Relaxed structures from a DFT study of one Ir atom on free-standing pristine monolayer 1T-PtSe2

They can include metastable forms and reference structures, such as a clean host or a free molecule. Learned potentials proposed many of the starting structures, and made any amorphous part.

A slab (1 Ir, 16 Pt and 32 Se atoms, net moment 3 μB), relaxed in r2SCAN+rVV10:
49
Lattice="14.737 0 0 -7.3685 12.7626 0 0 0 17" pbc="T T F"
Se 6.653 12.37 6.666
Se -4.612 12.268 6.941
Se 11.935 2.633 7.016
Se 0.95 2.72 6.964
Se 4.635 2.722 7.029
Se -0.934 5.864 7.04
Se 10.125 5.856 7.048
Se -2.767 9.037 7.017
Se 8.251 9.033 7.032
Se -0.853 12.262 7.025
Se 8.317 2.652 7.061
Se 6.437 5.912 7.093
Se 2.79 5.952 7.092
Se 4.617 9.121 7.142
Se 0.923 9.069 7.15
Se 2.833 12.146 7.151
Ir 4.952 11.397 7.952
Pt -0.89 1.579 8.227
Pt 2.775 1.631 8.298
Pt 0.916 4.8 8.349
Pt -2.773 11.196 8.29
Pt 8.254 11.211 8.263
Pt 10.135 1.547 8.405
Pt 6.458 1.62 8.37
Pt 4.609 4.834 8.404
Pt 8.296 4.791 8.38
Pt 11.961 4.77 8.355
Pt -0.949 7.978 8.392
Pt 10.117 7.991 8.355
Pt 2.739 8.043 8.518
Pt 6.448 8.018 8.453
Pt 0.893 11.166 8.494
Se 4.589 0.547 9.635
Se 0.92 0.556 9.586
Se -0.922 3.689 9.649
Se -4.621 10.16 9.623
Se 12.014 0.449 9.733
Se 8.274 0.553 9.748
Se 2.757 3.728 9.674
Se 6.447 3.739 9.71
Se 10.132 3.709 9.697
Se -2.794 6.903 9.687
Se 0.864 6.868 9.737
Se 8.311 6.906 9.718
Se -1.059 10.111 9.718
Se 4.609 6.961 9.789
Se 6.763 10.023 9.982
Se 2.226 9.9 10.201
Pt 4.439 10.652 10.334

A slab (16 Pt and 32 Se atoms), relaxed in r2SCAN+rVV10:
48
Lattice="14.737 0 0 -7.3685 12.7626 0 0 0 17" pbc="T T F"
Se 4.599 8.761 6.99
Se 2.514 12.369 6.986
Se 6.682 12.369 6.984
Se 0.9 2.641 7.131
Se 8.297 2.64 7.133
Se 11.966 2.639 7.127
Se 4.599 2.658 7.131
Se -0.922 5.845 7.134
Se 10.118 5.845 7.135
Se 2.765 5.873 7.133
Se 6.432 5.873 7.134
Se -2.77 9.046 7.133
Se 0.931 9.048 7.129
Se 8.265 9.047 7.129
Se -4.635 12.227 7.13
Se -0.904 12.227 7.131
Pt 2.746 1.589 8.457
Pt 6.451 1.589 8.458
Pt 10.142 1.564 8.455
Pt 13.793 1.564 8.453
Pt 0.916 4.784 8.461
Pt 4.599 4.798 8.459
Pt 8.281 4.784 8.462
Pt 11.967 4.777 8.45
Pt -0.922 7.979 8.451
Pt 2.773 8.006 8.459
Pt 6.423 8.005 8.459
Pt 10.118 7.979 8.451
Pt -2.77 11.169 8.46
Pt 0.948 11.166 8.456
Pt 8.248 11.167 8.454
Se 0.899 0.522 9.791
Se 4.598 0.532 9.779
Se 8.297 0.522 9.793
Se -0.943 3.715 9.798
Se 2.758 3.72 9.779
Se 6.439 3.72 9.78
Se 10.14 3.715 9.799
Se -2.77 6.912 9.77
Se 0.91 6.926 9.8
Se 4.598 6.928 9.795
Se 8.286 6.927 9.801
Se -4.625 10.094 9.798
Se -0.918 10.093 9.798
Se 11.968 0.755 10.009
Se 2.553 9.987 10.016
Se 6.641 9.991 10.014
Pt 4.596 11.161 9.956
